Relaxed surfaces of TlLuO2 (R-3m)

Miller indices refer to the conventional cell with roughly a = 3.4 Å, c = 18.2 Å. A slab's termination, or an adsorbate's site, needn't be the most stable one. Unless it was free, the lattice is the bulk crystal's, which may come from another functional.

A (10-17) slab (14 Lu, 28 O and 14 Tl atoms), relaxed in r2SCAN with the first 22 atoms held:
56
Lattice="6.7906 0 0 -1.6976 9.4221 0 0 0 29.3472" pbc="T T F"
O 1.698 2.11 12.529
O 5.093 2.11 12.529
Lu 0 0.642 12.658
Lu 3.395 0.642 12.658
O 0 8.596 12.788
O 3.395 8.596 12.788
Tl 1.698 6.423 13.666
Tl 5.093 6.423 13.666
O 0 4.251 14.544
O 3.395 4.251 14.544
Lu 1.698 2.783 14.674
Lu 5.093 2.783 14.674
O 0 1.315 14.803
O 3.395 1.315 14.803
Tl 0 8.565 15.681
Tl 3.395 8.565 15.681
O 1.698 6.392 16.559
O 5.093 6.392 16.559
Lu 0 4.924 16.689
Lu 3.395 4.924 16.689
O 1.698 3.456 16.818
O 5.093 3.456 16.818
Tl 5.077 8.808 7.519
Tl 1.697 2.648 8.414
O 3.532 7.239 8.547
O -0.161 7.254 8.498
O 3.25 4.451 8.74
Lu 1.687 5.976 8.705
O 0.124 4.444 8.785
Lu 5.08 5.651 8.9
Tl 4.993 1.65 9.521
O 1.761 9.415 10.546
O 5.026 9.407 10.493
Lu -0.005 8.057 10.598
O 1.649 6.541 10.712
Lu 3.406 7.903 10.698
O 5.129 6.452 10.85
Tl 0.056 4.158 11.527
Tl 3.362 3.994 11.68
Tl 3.429 1.572 17.668
Tl -0.056 1.408 17.82
O -0.036 8.536 18.497
Lu 1.687 7.085 18.65
O 3.444 8.447 18.635
Lu 5.098 6.931 18.749
O 3.332 5.573 18.801
O 0.067 5.581 18.854
Tl 1.798 3.916 19.827
Lu 0.012 9.337 20.448
O -0.124 1.122 20.562
O 3.54 1.115 20.607
Lu 3.406 9.012 20.642
O 1.561 7.749 20.8
O 5.254 7.734 20.849
Tl 5.094 2.918 20.933
Tl 0.016 6.18 21.829

A (10-17) slab (7 Lu, 14 O and 7 Tl atoms), relaxed in r2SCAN with the first 12 atoms held:
28
Lattice="3.3953 0 0 -1.6976 9.4221 0 0 0 28.469" pbc="T T F"
Tl 0 4.282 11.651
O 1.698 2.11 12.529
Lu 0 0.642 12.658
O 0 8.596 12.788
Tl 1.698 6.423 13.666
O 0 4.251 14.544
Lu 1.698 2.783 14.674
O 0 1.315 14.803
Tl 0 8.565 15.681
O 1.698 6.392 16.559
Lu 0 4.924 16.689
O 1.698 3.456 16.818
Tl 1.698 9.122 7.841
O 0 7.331 8.406
O 0 4.444 8.725
Lu 1.698 5.788 8.702
Tl 1.698 2.37 9.401
O 1.698 9.336 10.402
O 1.698 6.461 10.655
Lu 0 7.943 10.717
Tl 0 1.416 17.696
O 0 8.498 18.378
O 0 5.561 18.784
Lu 1.698 6.974 18.77
O 0 1.491 20.159
Tl 1.698 3.574 20.346
Lu 0 9.341 20.321
O 1.698 8.079 20.643

A (0001) slab (4 Lu, 8 O and 4 Tl atoms), relaxed in r2SCAN with the first 6 atoms held:
16
Lattice="3.3953 0 0 0 5.8808 0 0 0 28.1555" pbc="T T F"
O 0 0 11.949
O 1.698 2.94 11.949
Tl 0 1.96 14.078
Tl 1.698 4.901 14.078
O 1.698 0.98 16.206
O 0 3.921 16.206
Tl 0 0.246 8
O 1.698 4.971 9.715
O 0 1.898 9.789
Lu 0 3.896 10.77
Lu 1.698 0.989 10.925
Lu 0 5.872 17.23
Lu 1.698 2.965 17.386
O 0 1.89 18.441
O 1.698 4.963 18.366
Tl 1.698 0.734 20.156
